Relaxed structures: amorphous Fe36Co32Ta20W12

A learned potential made each cell by melting and quenching, and DFT then relaxed it at 0 K.

A cell of the glass, with its volume free (32 Co, 36 Fe, 20 Ta and 12 W atoms), relaxed in r2SCAN:
100
Lattice="10.962 0 0 0 10.962 0 0 0 10.962" pbc="T T T"
Co 6.535 7.384 0.234
Co 3.013 10.935 0.349
Co 8.575 8.964 0.592
Fe 3.618 2.298 0.659
W 4.017 4.78 0.682
Fe 1.342 1.517 0.882
Co 8.871 6.745 0.959
W 2.282 8.604 1.005
Ta 10.936 10.324 1.003
Co 5.325 0.803 1.209
Fe 9.939 2.028 1.325
Ta 6.685 5.171 1.531
Fe 7.499 2.413 1.64
Ta 1.067 3.99 1.604
Co 9.278 4.304 1.694
Fe 6.559 9.757 1.749
Co 8.591 0.084 1.823
Ta 0.142 6.64 2.039
Co 2.765 6.327 2.126
Ta 4.903 7.618 2.185
Co 5.287 3.064 2.385
Fe 4.179 10.063 2.566
Fe 7.346 7.791 2.674
Fe 1.888 10.805 2.674
Fe 9.598 8.556 2.897
Co 3.068 3.831 3.005
Co 4.818 5.306 3.221
W 6.339 0.971 3.42
Fe 8.735 6.088 3.351
Fe 10.486 10.758 3.439
W 3.453 1.438 3.483
Fe 8.951 1.801 3.548
W 0.606 2.049 3.545
W 1.459 8.558 3.529
Fe 10.448 4.389 3.846
Ta 7.492 3.839 3.901
Fe 8.137 10.135 3.935
Fe 1.716 5.733 4.069
Co 5.819 9.074 4.32
Fe 3.639 7.351 4.389
Co 10.589 6.868 4.657
Fe 2.057 3.311 5.023
Ta 4.852 3.267 5.071
Ta 6.049 6.209 5.088
Fe 1.242 0.337 5.156
W 8.147 7.862 5.237
Ta 3.375 9.814 5.187
Co 5.1 0.603 5.419
Fe 7.339 1.829 5.489
Fe 9.65 0.743 5.604
Ta 10.433 9.279 5.595
Fe 9.447 3.125 5.709
Co 3.377 5.342 5.738
Co 8.837 5.392 5.659
W 7.129 10.551 6.179
Fe 3.074 1.309 6.342
W 0.629 5.014 6.311
Ta 1.734 7.51 6.341
Fe 7.163 3.914 6.557
Co 4.27 7.484 6.682
Ta 0.533 2.23 6.921
Fe 9.883 6.997 7.008
Fe 6.271 8.498 7.006
Co 3.026 3.489 7.279
Fe 1.854 10.265 7.306
Fe 5.139 4.846 7.418
Ta 5.474 1.884 7.603
Fe 8.686 9.14 7.642
Fe 10.643 0.063 7.779
Ta 7.324 6.386 7.811
Ta 8.486 1.596 7.886
Fe 4.277 10.238 7.872
Ta 9.477 4.343 8.214
Co 0.098 8.728 8.251
W 3.121 5.758 8.526
Co 6.511 10.635 8.533
Co 0.979 3.905 8.62
W 0.597 6.342 8.735
Co 6.868 3.692 8.862
Fe 5.14 7.688 8.91
Ta 2.592 1.423 9.05
Ta 2.565 8.482 9.194
Co 4.319 3.46 9.34
Fe 9.208 7.222 9.437
Fe 7.299 8.751 9.53
Co 9.5 10.126 9.706
Ta 10.69 1.931 9.8
Co 5.651 5.499 9.835
Co 1.074 10.46 9.777
Co 4.909 0.98 9.867
Co 8.002 5.339 10.272
Co 2.111 3.682 10.423
Fe 8.504 3.118 10.483
Ta 7.473 0.638 10.578
Co 10.473 5.154 10.699
Fe 0.086 8.049 10.681
W 4.964 9.531 10.781
Co 5.957 2.979 10.934
Fe 1.768 6.149 10.91
Co 3.991 7.063 10.862

A cell of the glass, with its volume free (32 Co, 36 Fe, 20 Ta and 12 W atoms), relaxed in r2SCAN:
100
Lattice="10.9678 0 0 0 10.9678 0 0 0 10.9678" pbc="T T T"
Co 9.858 0.573 0.131
Fe 0.667 9.982 0.09
W 1.817 4.168 0.246
Co 7.054 5.787 0.28
Co 7.954 1.826 0.395
Fe 10.335 3.397 0.591
Fe 2.439 7.389 0.66
Fe 4.581 9.244 0.859
Ta 7.181 10.182 0.928
Co 9.369 5.707 1.092
Co 8.123 7.855 1.111
Fe 3.938 0.614 1.232
Ta 1.333 1.426 1.22
Fe 5.312 6.969 1.239
Ta 10.646 8.055 1.199
Fe 3.721 3.01 1.56
Fe 7.906 3.789 1.638
Co 0.655 5.64 1.943
Co 5.635 4.619 2.049
Ta 2.118 9.854 2.142
Fe 10.229 10.634 2.17
W 5.925 2.012 2.263
Ta 3.15 5.461 2.446
Fe 9.693 1.986 2.487
W 7.587 6.02 2.893
Fe 3.851 8.04 2.896
Co 6.352 8.507 2.864
Co 7.744 0.553 3.021
Fe 1.191 3.325 2.968
Fe 9.82 4.419 3.011
Co 1.522 7.518 3.247
Fe 8.635 9.113 3.191
Ta 4.978 10.5 3.298
Co 9.936 7.085 3.503
Co 5.34 6.435 3.74
Co 0.725 0.828 3.794
Ta 3.174 1.606 3.763
Co 0.086 9.317 3.826
Ta 7.776 3.231 4.292
Ta 4.862 3.889 4.378
Ta 0.764 5.433 4.502
Fe 9.462 0.493 4.682
Co 10.27 2.856 4.79
Fe 7.544 7.672 4.891
W 2.713 9.344 4.855
Fe 5.875 1.574 4.965
Fe 3.242 6.494 4.981
Fe 9.198 5.58 5.229
Ta 7.116 10.352 5.244
Co 2.593 4.031 5.384
W 5.16 8.329 5.36
Fe 9.376 8.861 5.596
Co 1.528 2.039 5.719
Ta 6.614 5.581 5.805
Fe 4.06 0.168 5.862
W 0.816 7.832 5.867
Ta 0.463 10.539 6.147
Co 8.211 1.901 6.438
Co 0.231 4.084 6.531
Fe 3.953 2.426 6.569
Fe 6.207 3.322 6.68
Fe 10.62 1.9 7.133
Fe 1.702 5.743 7.068
Co 3.159 7.582 7.122
Fe 10.388 6.341 7.238
Ta 4.167 5.128 7.338
Fe 8.154 6.966 7.263
Fe 9.006 10.875 7.305
W 8.684 4.182 7.388
Fe 4.634 9.54 7.529
W 6.187 0.755 7.552
Co 5.646 7.225 7.615
Fe 2.324 9.744 7.641
W 7.207 9.157 7.698
Co 9.897 8.652 7.816
Co 1.821 1.047 7.893
Co 2.268 3.413 8.098
Co 3.954 0.763 8.403
Fe 7.118 2.616 8.808
Co 4.83 3.151 8.801
W 6.59 5.188 8.795
Fe 10.944 10.66 8.886
Ta 0.046 4.338 9.006
W 9.34 2.006 9.174
Ta 0.994 8.063 9.167
Co 2.369 5.905 9.268
Co 7.817 0.059 9.527
Ta 4.083 7.739 9.503
Ta 9.105 6.674 9.656
Fe 5.557 9.889 9.707
Fe 0.755 1.902 9.779
Fe 6.78 7.899 10.023
Fe 3.108 2.159 10.144
Co 9.253 9.252 10.101
Co 8.502 4.141 10.189
W 2.784 10.321 10.168
Ta 5.557 1.261 10.45
Ta 4.316 4.985 10.594
Co 0.37 6.149 10.632
Co 6.234 3.521 10.926

A cell of the glass, with its volume free (32 Co, 36 Fe, 20 Ta and 12 W atoms), relaxed in r2SCAN:
100
Lattice="10.9847 0 0 0 10.9847 0 0 0 10.9847" pbc="T T T"
Ta 6.284 10.06 0.118
Co 9.135 2.216 0.18
Co 8.793 10.803 0.343
Ta 9.948 4.688 0.371
Co 7.756 5.853 0.58
Co 10.944 0.702 0.693
Co 5.715 7.668 0.703
Co 3.919 9.22 0.702
Ta 2.11 2.171 0.794
Fe 4.467 0.778 0.945
Fe 2.044 10.596 0.903
Ta 8.278 8.273 0.999
Fe 7.15 1.3 1.057
Ta 1.7 8.253 1.667
Ta 5.58 5.411 1.815
Fe 5.553 2.679 1.924
Fe 10.766 2.683 1.857
Ta 1.818 5.256 1.852
Co 7.955 3.503 2.145
W 10.364 6.893 2.082
Fe 10.027 9.832 2.204
Co 3.555 3.636 2.494
Co 3.925 7.399 2.495
Co 7.516 10.182 2.488
Co 9.068 1.301 2.605
Fe 5.028 9.741 2.821
Co 8.116 5.811 2.933
Fe 6.349 7.668 2.96
Fe 0.74 0.253 3.08
W 3.432 0.847 3.068
Fe 1.618 2.691 3.259
Ta 10.392 4.522 3.53
Co 8.57 8.257 3.634
Ta 6.459 1.099 3.699
Co 2.637 9.499 3.803
Fe 6.3 4.191 4.02
Fe 4.002 5.439 3.966
Fe 1.959 6.823 4.048
W 0.103 8.558 4.129
Co 4.284 2.767 4.434
Fe 8.363 2.95 4.439
Fe 9.066 10.785 4.423
Fe 10.618 1.941 4.764
Co 6.74 9.471 4.751
Fe 9.258 6.31 4.969
Ta 4.461 7.994 4.994
Co 2.069 1.301 5.159
W 1.604 3.982 5.214
W 6.904 6.798 5.244
Ta 4.322 0.04 5.479
Fe 0.497 10.663 5.571
Fe 6.141 2.386 5.93
Fe 5.15 4.854 6.094
Fe 2.893 5.884 6.155
Ta 9.326 8.795 6.159
W 0.394 6.452 6.273
W 10.093 4.205 6.372
Fe 7.596 4.607 6.411
W 7.074 0.022 6.546
Ta 1.966 8.685 6.462
Fe 8.459 2.301 6.722
W 3.52 2.785 6.707
Co 9.487 0.293 6.933
Fe 6.597 8.469 7.113
Ta 0.59 1.922 7.395
Co 4.173 7.362 7.403
Co 2.54 0.216 7.492
Co 8.728 6.747 7.509
Co 4.339 9.624 7.494
Co 5.031 1.065 7.792
Co 1.569 4.211 7.752
Co 6.223 6.224 7.823
Co 0.325 10.124 7.975
Ta 6.188 3.409 8.346
Co 1.93 6.62 8.439
Co 10.876 7.899 8.365
Ta 3.849 5.118 8.473
W 10.664 5.359 8.734
Co 6.18 10.166 8.75
Fe 9.115 3.106 8.884
Ta 8.658 9.49 8.874
W 3.04 2.38 9.162
Fe 8.047 5.222 9.179
Fe 7.672 1.109 9.256
Fe 10.045 0.72 9.358
Fe 4.876 8.171 9.472
Ta 2.314 8.839 9.479
Fe 7.155 7.604 9.573
Fe 1.45 0.421 9.654
Fe 3.936 10.787 9.706
Co 0.325 2.726 9.959
Fe 5.533 1.636 10.104
Fe 5.794 5.68 10.128
Co 9.427 7.063 10.108
Fe 1.749 4.584 10.205
Co 0.796 6.759 10.654
Ta 10.797 9.214 10.73
Fe 7.128 3.541 10.847
Ta 4.292 3.83 10.97
W 3.405 6.605 10.974

A cell of the glass, with its volume free (32 Co, 36 Fe, 20 Ta and 12 W atoms), relaxed in r2SCAN:
100
Lattice="10.9761 0 0 0 10.9761 0 0 0 10.9761" pbc="T T T"
Co 9.373 5.026 0.219
Co 0.143 1.759 0.277
Fe 0.519 4.091 0.419
Ta 5.945 6.142 0.423
Fe 8.733 9.401 0.369
Co 4.367 10.966 0.566
Co 7.132 3.56 0.829
W 0.243 9.198 0.831
Ta 2.841 2.445 0.933
Co 0.926 6.44 1.044
Fe 6.822 10.551 1.044
Co 4.881 8.585 1.077
Fe 9.646 7.282 1.469
Co 9.75 0.441 1.62
Fe 5.399 1.804 1.577
Fe 3.523 6.792 1.722
Co 7.162 8.107 1.76
Fe 2.832 9.585 1.81
Co 7.931 5.629 2.009
Ta 4.537 4.294 2.181
Ta 9.489 3.223 2.27
Fe 1.857 4.709 2.369
Fe 0.863 1.879 2.571
W 7.668 1.227 2.678
Co 10.565 5.475 2.743
Co 3.073 0.804 2.915
Co 0.842 10.507 2.854
Fe 6.911 3.802 3.093
Ta 1.308 7.781 3.072
Ta 9.141 9.408 3.052
Ta 5.258 10.24 3.086
Fe 5.8 6.338 3.175
Co 8.716 7.031 3.683
Co 4.14 8.017 3.653
Ta 5.295 1.99 4.025
Fe 3.428 5.799 4.028
W 9.848 0.798 4.324
Ta 2.695 3.222 4.338
Fe 2.779 9.815 4.345
Co 0.031 3.171 4.372
W 6.758 8.283 4.511
Fe 1.113 5.292 4.695
Fe 9.549 4.965 4.776
Co 7.251 5.359 4.788
Fe 10.567 7.287 4.949
Fe 5.157 4.301 4.965
Co 0.467 9.5 5.011
W 7.012 10.899 5.012
W 8.049 2.765 5.073
W 1.468 0.934 5.171
Co 3.951 0.509 5.497
W 2.261 7.505 5.626
Co 4.759 9.275 5.711
Fe 9.161 9.269 5.765
W 5.176 6.741 6.054
Fe 6.217 2.035 6.397
Fe 10.307 2.453 6.545
Co 3.896 2.608 6.513
Ta 8.308 6.898 6.45
W 3.122 5.076 6.608
Co 1.442 3.209 6.909
W 0.157 5.675 6.931
Co 2.515 9.69 6.893
Ta 8.566 0.444 7.028
Co 8.82 4.389 6.952
Fe 6.428 4.582 6.993
Fe 0.073 10.64 7.02
Fe 6.91 9.106 7.072
Co 0.143 8.172 7.18
Ta 5.273 0.114 7.702
Co 4.71 8.427 7.891
Ta 2.285 0.957 7.962
Fe 7.979 2.489 8.197
Ta 2.517 7.3 8.273
Fe 5.496 2.887 8.4
Fe 6.655 7.052 8.545
Ta 9.125 8.828 8.637
Fe 10.605 1.394 8.729
Co 3.392 3.583 8.695
Co 4.831 5.531 8.684
Fe 9.103 6.202 8.658
Co 1.47 4.911 8.767
W 10.241 3.881 8.987
Fe 1.023 9.468 9.123
Co 8.005 10.959 9.369
Ta 7.361 4.538 9.462
Fe 3.549 9.828 9.509
Co 3.946 1.431 9.697
Co 1.562 2.654 9.67
Ta 0.097 6.749 9.825
Ta 6.327 9.194 9.954
Fe 4.341 7.438 10.062
Co 10.267 10.706 10.189
Ta 6.391 1.501 10.285
Fe 8.141 7.128 10.546
Fe 8.88 2.294 10.561
Fe 5.02 3.684 10.611
Ta 2.943 5.277 10.725
Fe 1.881 0.187 10.82
Fe 2.275 8.145 10.907
